Relaxed structures: P21/m PbTi3O7(001) on Fd-3m Ag2MoO4(111)

3 cells of PbTi3O7(001) on 2 of Ag2MoO4(111), with [100] along [1-10]; the film is strained by −0.8% and −0.9% in the plane and +0.9% along its normal. The learned potential PET-MAD placed the film on the substrate, for up to three pairs of terminations. DFT then relaxed up to 6 Å on each side of the interface, with the rest of the substrate held and the rest of the film rigid, and the same atoms of each slab alone.

The interface (32 Ag, 16 Mo, 148 O, 12 Pb and 36 Ti atoms), relaxed in r2SCAN+rVV10:
244
Lattice="-3.2668 5.6582 0 -9.8003 -5.6582 0 0 0 56" pbc="T T F"
O -3.351 3.174 6.871
Ag -4.538 4.915 7.159
Ag -4.498 -1.57 7.43
Ag -11.581 -1.028 7.419
O -4.781 0.673 7.63
O -1.973 0.998 8.04
O -6.605 -2.032 8.091
O -11.131 0.971 8.132
Mo -3.543 1.826 8.091
O -5.898 3.318 8.363
O -9.813 -1.977 8.474
O -8.277 1.301 8.452
Mo -6.565 -3.66 8.806
Ag -6.608 -0.045 9.336
Ag -9.797 -5.317 9.467
O -3.741 2.32 9.769
Mo -6.125 3.525 10.129
Mo -9.912 -1.842 10.204
O -4.375 -1.288 10.419
O -6.735 -3.547 10.588
O -11.399 -0.954 10.67
O -8.481 -0.962 10.787
O -4.887 4.623 10.814
O -9.981 -3.497 10.895
O -6.284 1.928 10.921
Ag -6.465 -1.677 11.991
Ag -4.662 0.806 11.995
Ag -3.2 3.484 12.043
Ag -8.161 -4.687 12.149
Ag -8.255 1.032 12.056
Ag -1.735 0.951 12.118
O -11.254 -2.726 13.496
O -8.346 -2.726 13.496
O -4.721 -2.726 13.496
O -9.8 -0.207 13.496
O -3.267 -0.207 13.496
O -5.079 2.933 13.496
O -6.533 0 13.643
O 0 0 13.643
Mo -9.8 -1.886 14.09
Mo -3.267 -1.886 14.09
Ag -6.534 -3.772 14.757
Ag -3.267 1.886 14.757
Mo -6.533 0 15.424
Mo 0 0 15.424
O -9.8 -1.886 15.871
O -3.267 -1.886 15.871
O -8.346 -4.819 16.017
O -6.534 -1.679 16.017
O -7.988 0.839 16.017
O -5.079 0.84 16.017
O -1.454 0.839 16.017
O -3.267 3.979 16.017
Ag -8.167 -2.829 17.424
Ag -4.9 -2.829 17.424
Ag -9.8 0 17.424
Ag -3.267 0 17.424
Ag -4.9 2.829 17.424
Ag -1.633 2.829 17.424
O -9.8 -3.979 18.831
O -11.613 -0.839 18.831
O -7.988 -0.839 18.831
O -5.079 -0.84 18.831
O -1.454 -0.84 18.831
O -6.534 1.679 18.831
O -6.534 -3.772 18.977
O -3.267 1.886 18.977
Mo -6.533 0 19.424
Mo 0 0 19.424
Ag -9.8 -1.886 20.091
Ag -3.267 -1.886 20.091
Mo -6.534 -3.772 20.758
Mo -3.267 1.886 20.758
O -6.533 0 21.205
O 0 0 21.205
O -7.988 -2.933 21.352
O -5.079 -2.933 21.352
O -9.8 0.207 21.352
O -3.267 0.207 21.352
O -4.721 2.726 21.352
O -1.813 2.726 21.352
Ag -9.856 -3.391 22.799
Ag -4.882 -1.064 22.773
Ag -8.227 -0.973 22.76
Ag -11.615 -0.846 22.787
Ag -4.783 4.65 22.752
Ag -6.557 1.862 22.857
O -8.622 1.063 23.843
O -4.641 0.98 23.877
O -1.762 1.104 23.867
O -8.309 -4.362 24.215
O -6.624 -2.049 24.272
O -3.042 -1.713 24.361
Mo -6.686 -3.791 24.708
O -10.507 -1.268 24.678
Mo -3.229 1.442 24.832
O -3.404 3.161 25.185
Ag -3.4 5.494 25.28
Ag -6.993 -0.205 25.491
O -6.405 1.802 26.15
Mo -6.468 3.557 26.097
O -3.18 0.359 26.261
O -10.687 -3.44 26.364
Mo -10.369 -1.712 26.379
O -9.702 1.556 26.409
O -8.655 -1.46 26.636
O -4.809 -1.77 26.653
O -11.59 -0.467 27.212
O -5.132 3.908 27.367
Ag -5.172 0.283 27.639
Ag -1.354 0.689 27.913
Ag -7.642 -2.998 27.97
O -10.401 -2.003 28.706
O -7.2 0.021 28.738
O -3.952 1.838 28.768
Ti -11.433 -0.407 29.099
Ti -4.867 3.435 29.153
O -9.112 -4.337 29.358
O -5.844 -2.45 29.393
Ti -8.113 1.482 29.417
O -2.533 -0.507 29.602
O -9.782 0.571 29.612
O -3.215 4.348 29.623
O -6.491 2.502 29.657
Ti -9.895 -2.945 30.189
Ti -6.619 -1.07 30.187
Ti -3.384 0.877 30.256
O -8.407 -1.729 30.69
O -5.182 0.174 30.724
O -1.876 2.056 30.718
O -10.995 -1.074 31.094
O -7.779 0.903 31.16
O -4.45 2.747 31.183
Ti -9.551 0.061 31.599
Ti -6.157 2.034 31.621
Ti -2.938 3.882 31.607
O -6.358 -1.538 32.138
O -9.62 -3.399 32.164
O -3.119 0.407 32.225
O -10.323 1.476 32.279
O -7 3.412 32.296
O -3.741 5.294 32.273
Ti -7.977 -2.502 32.587
Ti -4.708 -0.607 32.593
Ti -1.434 1.278 32.593
O -8.963 -0.808 33.199
O -5.717 1.08 33.218
O -2.4 2.995 33.216
O -7.829 -2.752 34.386
O -4.562 -0.866 34.386
O -1.296 1.02 34.386
Pb -11.871 0.479 34.645
Pb -8.605 2.365 34.645
Pb -5.338 4.251 34.645
Ti -8.765 -1.141 35.172
Ti -5.498 0.745 35.172
Ti -2.231 2.631 35.172
O -10.287 -2.261 35.475
O -7.02 -0.375 35.475
O -3.754 1.511 35.475
O -9.64 0.41 35.681
O -6.374 2.296 35.681
O -3.107 4.182 35.681
O -9.024 -4.475 36.84
O -5.757 -2.589 36.84
O -2.49 -0.703 36.84
O -8.377 -1.802 37.049
O -5.11 0.084 37.049
O -1.843 1.97 37.049
Ti -9.895 -2.923 37.351
Ti -6.628 -1.037 37.351
Ti -3.362 0.849 37.351
Pb -10.052 1.115 37.877
Pb -6.786 3.002 37.877
Pb -3.519 4.888 37.877
O -10.836 -1.314 38.137
O -7.569 0.572 38.137
O -4.302 2.458 38.137
O -9.707 -3.267 39.311
O -6.44 -1.381 39.311
O -3.173 0.505 39.311
Ti -10.698 -1.571 39.938
Ti -7.431 0.315 39.938
Ti -4.164 2.201 39.938
O -11.659 0.075 40.237
O -8.393 1.961 40.237
O -5.126 3.847 40.237
O -9.027 -0.689 40.36
O -5.76 1.197 40.36
O -2.494 3.084 40.36
Ti -9.178 -4.161 40.922
Ti -5.911 -2.275 40.922
Ti -2.644 -0.389 40.922
O -7.68 -2.997 41.399
O -4.413 -1.111 41.399
O -1.146 0.775 41.399
O -10.227 -2.381 41.831
O -6.96 -0.495 41.831
O -3.694 1.391 41.831
Ti -8.732 -1.216 42.308
Ti -5.465 0.67 42.308
Ti -2.198 2.557 42.308
O -8.88 -4.688 42.871
O -5.614 -2.802 42.871
O -2.347 -0.916 42.871
O -9.519 0.204 42.993
O -6.252 2.09 42.993
O -2.986 3.976 42.993
Ti -7.207 -3.801 43.293
Ti -3.94 -1.915 43.293
Ti -0.674 -0.029 43.293
O -8.21 -2.094 43.918
O -4.943 -0.208 43.918
O -1.676 1.679 43.918
O -7.079 -4.04 45.084
O -3.812 -2.154 45.084
O -0.546 -0.268 45.084
Pb -11.16 -0.742 45.701
Pb -7.893 1.144 45.701
Pb -4.627 3.03 45.701
Ti -8.022 -2.414 45.816
Ti -4.755 -0.528 45.816
Ti -1.489 1.358 45.816
O -9.546 -3.546 46.096
O -6.279 -1.66 46.096
O -3.012 0.227 46.096
O -8.883 -0.915 46.567
O -5.616 0.971 46.567
O -2.35 2.857 46.567
O -7.613 -3.123 47.599
O -4.347 -1.237 47.599
O -1.08 0.649 47.599
Ti -9.172 -4.193 47.928
Ti -5.905 -2.307 47.928
Ti -2.638 -0.421 47.928
O -11.516 -0.137 47.99
O -8.249 1.749 47.99
O -4.983 3.635 47.99
Pb -8.987 -0.725 48.871
Pb -5.72 1.161 48.871
Pb -2.453 3.048 48.871
O -9.847 -3.026 49.124
O -6.58 -1.14 49.124
O -3.313 0.746 49.124

The strained slab of P21/m PbTi3O7(001) alone (84 O, 12 Pb and 36 Ti atoms), relaxed in r2SCAN+rVV10:
132
Lattice="-3.2668 5.6582 0 -9.8003 -5.6582 0 0 0 33.6" pbc="T T F"
O -10.612 -1.705 6.614
O -7.346 0.181 6.614
O -4.078 2.068 6.614
O -9.146 -4.244 7.103
O -5.879 -2.358 7.102
O -2.612 -0.472 7.103
Ti -11.434 -0.281 7.345
Ti -8.167 1.605 7.345
Ti -4.9 3.491 7.344
O -9.838 0.726 7.669
O -6.571 2.612 7.668
O -3.304 4.498 7.668
Ti -9.922 -2.898 7.915
Ti -6.655 -1.013 7.915
Ti -3.389 0.874 7.915
O -8.449 -1.679 8.518
O -5.182 0.207 8.518
O -1.915 2.094 8.518
O -11.051 -0.944 9.104
O -7.785 0.943 9.104
O -4.517 2.828 9.104
Ti -9.494 0.131 9.548
Ti -6.226 2.016 9.548
Ti -2.959 3.902 9.548
O -9.629 -3.407 9.915
O -6.362 -1.521 9.915
O -3.096 0.366 9.915
O -10.289 1.509 10.268
O -7.021 3.396 10.267
O -3.756 5.281 10.267
Ti -7.981 -2.486 10.411
Ti -4.714 -0.6 10.411
Ti -1.447 1.286 10.411
O -8.95 -0.812 11.076
O -5.683 1.074 11.076
O -2.416 2.961 11.076
O -7.841 -2.732 12.239
O -4.574 -0.846 12.239
O -1.308 1.04 12.239
Pb -11.883 0.499 12.498
Pb -8.617 2.385 12.498
Pb -5.35 4.271 12.498
Ti -8.777 -1.121 13.025
Ti -5.51 0.765 13.025
Ti -2.243 2.652 13.025
O -10.299 -2.241 13.328
O -7.032 -0.355 13.328
O -3.766 1.531 13.328
O -9.652 0.43 13.534
O -6.386 2.316 13.534
O -3.119 4.202 13.534
O -9.036 -4.455 14.693
O -5.769 -2.569 14.693
O -2.502 -0.683 14.693
O -8.389 -1.781 14.902
O -5.122 0.104 14.902
O -1.855 1.991 14.902
Ti -9.907 -2.903 15.204
Ti -6.64 -1.017 15.204
Ti -3.373 0.869 15.204
Pb -10.064 1.136 15.729
Pb -6.798 3.022 15.729
Pb -3.531 4.908 15.729
O -10.848 -1.294 15.99
O -7.581 0.592 15.99
O -4.314 2.478 15.99
O -9.719 -3.247 17.163
O -6.452 -1.361 17.163
O -3.185 0.525 17.163
Ti -10.71 -1.551 17.791
Ti -7.443 0.335 17.791
Ti -4.176 2.221 17.791
O -11.671 0.095 18.09
O -8.405 1.981 18.09
O -5.138 3.868 18.09
O -9.039 -0.668 18.213
O -5.772 1.218 18.213
O -2.506 3.104 18.213
Ti -9.19 -4.141 18.774
Ti -5.923 -2.254 18.774
Ti -2.656 -0.368 18.774
O -7.692 -2.977 19.252
O -4.425 -1.09 19.252
O -1.158 0.796 19.252
O -10.239 -2.361 19.684
O -6.972 -0.475 19.684
O -3.705 1.411 19.684
Ti -8.744 -1.195 20.161
Ti -5.477 0.691 20.161
Ti -2.21 2.577 20.161
O -8.892 -4.668 20.724
O -5.626 -2.782 20.724
O -2.359 -0.896 20.724
O -9.531 0.225 20.846
O -6.264 2.111 20.846
O -2.997 3.997 20.846
Ti -7.219 -3.781 21.146
Ti -3.952 -1.895 21.146
Ti -0.685 -0.009 21.146
O -8.222 -2.073 21.771
O -4.955 -0.187 21.771
O -1.688 1.699 21.771
O -7.091 -4.02 22.937
O -3.824 -2.134 22.937
O -0.557 -0.247 22.937
Pb -11.172 -0.722 23.554
Pb -7.905 1.164 23.554
Pb -4.638 3.05 23.554
Ti -8.034 -2.394 23.669
Ti -4.767 -0.508 23.669
Ti -1.501 1.378 23.669
O -9.558 -3.525 23.949
O -6.291 -1.639 23.949
O -3.024 0.247 23.949
O -8.895 -0.895 24.42
O -5.628 0.991 24.42
O -2.362 2.877 24.42
O -7.625 -3.103 25.452
O -4.359 -1.217 25.452
O -1.092 0.669 25.452
Ti -9.184 -4.173 25.781
Ti -5.917 -2.286 25.781
Ti -2.65 -0.4 25.781
O -11.528 -0.116 25.843
O -8.261 1.77 25.843
O -4.995 3.656 25.843
Pb -8.998 -0.704 26.724
Pb -5.732 1.182 26.724
Pb -2.465 3.068 26.724
O -9.859 -3.005 26.977
O -6.592 -1.119 26.977
O -3.325 0.767 26.977

The interface (32 Ag, 16 Mo, 148 O, 12 Pb and 36 Ti atoms), relaxed in r2SCAN+rVV10:
244
Lattice="-3.2668 5.6582 0 -9.8003 -5.6582 0 0 0 57.6" pbc="T T F"
O -3.351 3.174 7.273
Ag -4.538 4.915 7.561
Ag -4.498 -1.57 7.832
Ag -11.581 -1.028 7.822
O -4.781 0.673 8.033
O -1.973 0.998 8.442
O -6.605 -2.032 8.493
O -11.131 0.971 8.535
Mo -3.543 1.826 8.494
O -5.898 3.318 8.765
O -9.813 -1.977 8.876
O -8.277 1.301 8.855
Mo -6.565 -3.66 9.209
Ag -6.608 -0.045 9.738
Ag -9.797 -5.317 9.87
O -3.741 2.32 10.171
Mo -6.125 3.525 10.531
Mo -9.912 -1.842 10.607
O -4.375 -1.288 10.822
O -6.735 -3.547 10.99
O -11.399 -0.954 11.073
O -8.481 -0.962 11.189
O -4.887 4.623 11.217
O -9.981 -3.497 11.297
O -6.284 1.928 11.323
Ag -6.465 -1.677 12.393
Ag -4.662 0.806 12.397
Ag -3.2 3.484 12.446
Ag -8.255 1.032 12.458
Ag -1.735 0.951 12.52
Ag -8.161 -4.687 12.552
O -11.254 -2.726 13.899
O -8.346 -2.726 13.899
O -4.721 -2.726 13.899
O -9.8 -0.207 13.899
O -3.267 -0.207 13.899
O -5.079 2.933 13.899
O -6.533 0 14.045
O 0 0 14.045
Mo -9.8 -1.886 14.492
Mo -3.267 -1.886 14.492
Ag -6.534 -3.772 15.159
Ag -3.267 1.886 15.159
Mo -6.533 0 15.826
Mo 0 0 15.826
O -9.8 -1.886 16.273
O -3.267 -1.886 16.273
O -8.346 -4.819 16.42
O -6.534 -1.679 16.42
O -7.988 0.839 16.42
O -5.079 0.84 16.42
O -1.454 0.839 16.42
O -3.267 3.979 16.42
Ag -8.167 -2.829 17.826
Ag -4.9 -2.829 17.826
Ag -9.8 0 17.826
Ag -3.267 0 17.826
Ag -4.9 2.829 17.826
Ag -1.633 2.829 17.826
O -9.8 -3.979 19.233
O -11.613 -0.839 19.233
O -7.988 -0.839 19.233
O -5.079 -0.84 19.233
O -1.454 -0.84 19.233
O -6.534 1.679 19.233
O -6.534 -3.772 19.38
O -3.267 1.886 19.38
Mo -6.533 0 19.827
Mo 0 0 19.827
Ag -9.8 -1.886 20.494
Ag -3.267 -1.886 20.494
Mo -6.534 -3.772 21.161
Mo -3.267 1.886 21.161
O -6.533 0 21.608
O 0 0 21.608
O -7.988 -2.933 21.754
O -5.079 -2.933 21.754
O -9.8 0.207 21.754
O -3.267 0.207 21.754
O -4.721 2.726 21.754
O -1.813 2.726 21.754
Ag -11.377 -0.95 23.148
Ag -6.549 1.91 23.149
Ag -9.811 -3.824 23.196
Ag -4.853 -1.06 23.191
Ag -8.179 -0.92 23.171
Ag -1.705 -0.918 23.173
O -4.652 0.931 24.377
O -3.22 3.521 24.36
O -6.608 -2.115 24.525
O -11.251 0.977 24.59
O -8.334 1.108 24.633
O -9.773 -1.949 24.743
O -1.809 1.045 24.746
O -6.019 3.438 24.942
Mo -3.331 1.902 25.07
Mo -6.58 -3.769 25.183
Ag -6.622 0.104 25.816
Ag -3.343 5.58 25.941
Mo -9.806 -1.876 26.517
O -4.731 -1.051 26.617
Mo -6.434 3.764 26.625
O -3.581 2.075 26.823
O -6.655 -3.722 26.941
O -11.367 -1.199 27.073
O -8.504 -0.85 27.055
O -9.614 -3.537 27.178
O -1.908 -0.879 27.366
O -6.563 2.251 27.555
Ag -6.249 -1.62 28.189
Ag -5.033 0.934 28.357
Ag -2.688 2.853 28.626
Pb -8.31 -4.591 28.772
O -7.683 -2.528 29.514
O -4.172 -0.666 29.525
O -0.771 0.849 29.634
Pb -5.09 4.505 29.853
Pb -7.884 1.764 30.522
O -2.299 3.325 30.704
Ti -1.33 1.856 31.047
Ti -7.963 -1.836 31.154
Ti -4.695 0.01 31.157
O -8.698 -0.197 31.328
O -5.697 1.513 31.282
O -9.448 -3.009 31.435
O -6.105 -1.267 31.365
O -2.843 0.631 31.362
O -8.124 2.298 32.687
O -4.846 4.227 32.698
O -11.492 0.392 32.782
O -7.479 -2.642 32.912
O -4.227 -0.735 32.912
O -1.054 1.299 32.941
Pb -2.557 3.935 33.132
Ti -9.042 -3.749 33.261
Ti -5.78 -1.839 33.259
Ti -2.475 0.04 33.268
Pb -9.277 0.317 33.675
Pb -5.89 2.252 33.675
O -9.885 -2.027 34.008
O -6.694 -0.208 33.989
O -3.527 1.627 33.998
O -8.88 -4.016 35.196
O -5.591 -2.151 35.171
O -2.323 -0.249 35.184
Ti -9.841 -2.313 35.796
Ti -6.574 -0.427 35.796
Ti -3.307 1.459 35.796
O -10.786 -0.657 36.095
O -7.519 1.229 36.095
O -4.252 3.115 36.095
O -8.174 -1.432 36.218
O -4.907 0.454 36.218
O -1.64 2.34 36.218
Ti -11.625 0.734 36.779
Ti -8.358 2.62 36.779
Ti -5.092 4.507 36.779
O -6.849 -3.753 37.257
O -3.582 -1.867 37.257
O -0.315 0.019 37.257
O -9.375 -3.125 37.689
O -6.108 -1.239 37.689
O -2.841 0.647 37.689
Ti -7.865 -1.951 38.166
Ti -4.598 -0.065 38.166
Ti -1.332 1.821 38.166
O -11.317 0.213 38.728
O -8.05 2.099 38.728
O -4.784 3.985 38.728
O -8.701 -0.56 38.851
O -5.434 1.326 38.851
O -2.168 3.212 38.851
Ti -9.655 1.093 39.15
Ti -6.388 2.979 39.15
Ti -3.121 4.866 39.15
O -7.358 -2.861 39.777
O -4.091 -0.975 39.777
O -0.824 0.911 39.777
O -9.496 0.846 40.951
O -6.229 2.732 40.951
O -2.962 4.619 40.951
Pb -10.273 -1.582 41.21
Pb -7.006 0.304 41.21
Pb -3.739 2.19 41.21
Ti -7.157 -3.196 41.737
Ti -3.89 -1.31 41.737
Ti -0.623 0.576 41.737
O -8.692 -4.324 42.04
O -5.425 -2.438 42.04
O -2.158 -0.552 42.04
O -8.062 -1.662 42.246
O -4.795 0.224 42.246
O -1.528 2.11 42.246
O -10.673 -0.867 43.405
O -7.407 1.019 43.405
O -4.14 2.905 43.405
O -6.778 -3.862 43.614
O -3.512 -1.976 43.614
O -0.245 -0.09 43.614
Ti -11.581 0.664 43.916
Ti -8.315 2.55 43.916
Ti -5.048 4.436 43.916
Pb -8.467 -0.953 44.442
Pb -5.2 0.933 44.442
Pb -1.934 2.82 44.442
O -9.238 -3.375 44.703
O -5.971 -1.489 44.703
O -2.704 0.397 44.703
O -11.4 0.369 45.857
O -8.133 2.255 45.857
O -4.866 4.141 45.857
Ti -9.106 -3.606 46.529
Ti -5.839 -1.72 46.529
Ti -2.572 0.166 46.529
O -10.061 -1.946 46.655
O -6.794 -0.06 46.655
O -3.527 1.826 46.655
O -7.456 -2.689 47.021
O -4.19 -0.803 47.021
O -0.923 1.083 47.021
Ti -10.856 -0.572 47.385
Ti -7.589 1.314 47.385
Ti -4.323 3.2 47.385
O -9.297 0.501 47.819
O -6.031 2.387 47.819
O -2.764 4.273 47.819
O -8.637 -4.416 48.427
O -5.37 -2.53 48.427
O -2.103 -0.644 48.427
Ti -7.157 -3.209 49.028
Ti -3.89 -1.323 49.028
Ti -0.624 0.563 49.028
O -10.501 -1.187 49.25
O -7.234 0.699 49.25
O -3.968 2.585 49.25
Ti -8.905 -0.182 49.571
Ti -5.638 1.704 49.571
Ti -2.371 3.59 49.571
O -7.936 -1.86 49.851
O -4.669 0.026 49.851
O -1.403 1.912 49.851
O -9.724 1.238 50.316
O -6.457 3.125 50.316
O -3.19 5.011 50.316

The strained slab of P21/m PbTi3O7(001) alone (84 O, 12 Pb and 36 Ti atoms), relaxed in r2SCAN+rVV10:
132
Lattice="-3.2668 5.6582 0 -9.8003 -5.6582 0 0 0 33.6" pbc="T T F"
O -7.206 -3.12 6.64
O -3.94 -1.234 6.64
O -0.673 0.653 6.64
Pb -11.328 0.25 6.877
Pb -8.061 2.136 6.877
Pb -4.795 4.022 6.876
Ti -7.89 -1.935 7.825
O -8.818 -0.329 7.764
Ti -4.624 -0.049 7.825
O -5.551 1.558 7.764
Ti -1.357 1.837 7.825
O -2.285 3.443 7.764
O -9.454 -3 8.144
O -6.187 -1.114 8.144
O -2.92 0.773 8.144
O -11.447 0.454 9.175
O -8.18 2.341 9.175
O -4.913 4.227 9.175
O -7.519 -2.578 9.648
O -4.252 -0.692 9.648
O -0.985 1.194 9.648
Ti -9.045 -3.707 9.933
Ti -5.779 -1.821 9.933
Ti -2.512 0.066 9.933
Pb -9.165 0.272 10.049
Pb -5.898 2.158 10.05
Pb -2.632 4.045 10.05
O -9.98 -2.083 10.66
O -6.713 -0.197 10.66
O -3.446 1.689 10.66
O -8.859 -4.034 11.829
O -5.592 -2.148 11.829
O -2.326 -0.262 11.829
Ti -9.842 -2.315 12.46
Ti -6.575 -0.428 12.46
Ti -3.308 1.458 12.46
O -10.787 -0.659 12.759
O -7.52 1.228 12.759
O -4.253 3.113 12.759
O -8.175 -1.434 12.882
O -4.908 0.452 12.882
O -1.641 2.338 12.882
Ti -11.626 0.733 13.443
Ti -8.359 2.619 13.443
Ti -5.093 4.505 13.443
O -6.85 -3.755 13.92
O -3.583 -1.869 13.92
O -0.316 0.017 13.92
O -9.376 -3.127 14.353
O -6.109 -1.241 14.353
O -2.842 0.645 14.353
Ti -7.866 -1.953 14.83
Ti -4.599 -0.067 14.83
Ti -1.333 1.819 14.83
O -11.318 0.212 15.392
O -8.052 2.098 15.392
O -4.785 3.984 15.392
O -8.702 -0.562 15.515
O -5.435 1.325 15.515
O -2.169 3.211 15.515
Ti -9.656 1.092 15.814
Ti -6.389 2.978 15.814
Ti -3.122 4.864 15.814
O -7.359 -2.863 16.441
O -4.092 -0.977 16.441
O -0.825 0.91 16.441
O -9.497 0.845 17.615
O -6.23 2.731 17.615
O -2.964 4.617 17.615
Pb -10.274 -1.583 17.874
Pb -7.007 0.303 17.874
Pb -3.741 2.189 17.874
Ti -7.158 -3.198 18.401
Ti -3.891 -1.312 18.401
Ti -0.625 0.575 18.401
O -8.693 -4.325 18.704
O -5.426 -2.439 18.704
O -2.159 -0.553 18.704
O -8.063 -1.664 18.91
O -4.796 0.222 18.91
O -1.529 2.108 18.91
O -10.674 -0.868 20.069
O -7.408 1.018 20.069
O -4.141 2.904 20.069
O -6.78 -3.864 20.278
O -3.513 -1.978 20.278
O -0.246 -0.092 20.278
Ti -11.583 0.662 20.58
Ti -8.316 2.548 20.58
Ti -5.049 4.434 20.58
Pb -8.468 -0.954 21.105
Pb -5.201 0.932 21.105
Pb -1.935 2.818 21.105
O -9.239 -3.377 21.366
O -5.972 -1.491 21.366
O -2.706 0.395 21.366
O -11.401 0.367 22.521
O -8.134 2.253 22.521
O -4.867 4.14 22.521
Ti -9.107 -3.608 23.193
Ti -5.84 -1.722 23.193
Ti -2.573 0.164 23.193
O -10.062 -1.947 23.319
O -6.795 -0.061 23.319
O -3.528 1.825 23.319
O -7.457 -2.691 23.685
O -4.191 -0.805 23.685
O -0.924 1.081 23.685
Ti -10.857 -0.573 24.049
Ti -7.591 1.313 24.049
Ti -4.324 3.199 24.049
O -9.299 0.499 24.483
O -6.032 2.385 24.483
O -2.765 4.271 24.483
O -8.638 -4.418 25.091
O -5.371 -2.532 25.091
O -2.105 -0.646 25.091
Ti -7.158 -3.211 25.692
Ti -3.891 -1.324 25.692
Ti -0.625 0.562 25.692
O -10.502 -1.189 25.914
O -7.236 0.697 25.914
O -3.969 2.583 25.914
Ti -8.906 -0.184 26.235
Ti -5.639 1.702 26.235
Ti -2.373 3.588 26.235
O -7.937 -1.862 26.515
O -4.67 0.025 26.515
O -1.404 1.911 26.515
O -9.725 1.237 26.98
O -6.458 3.123 26.98
O -3.191 5.009 26.98
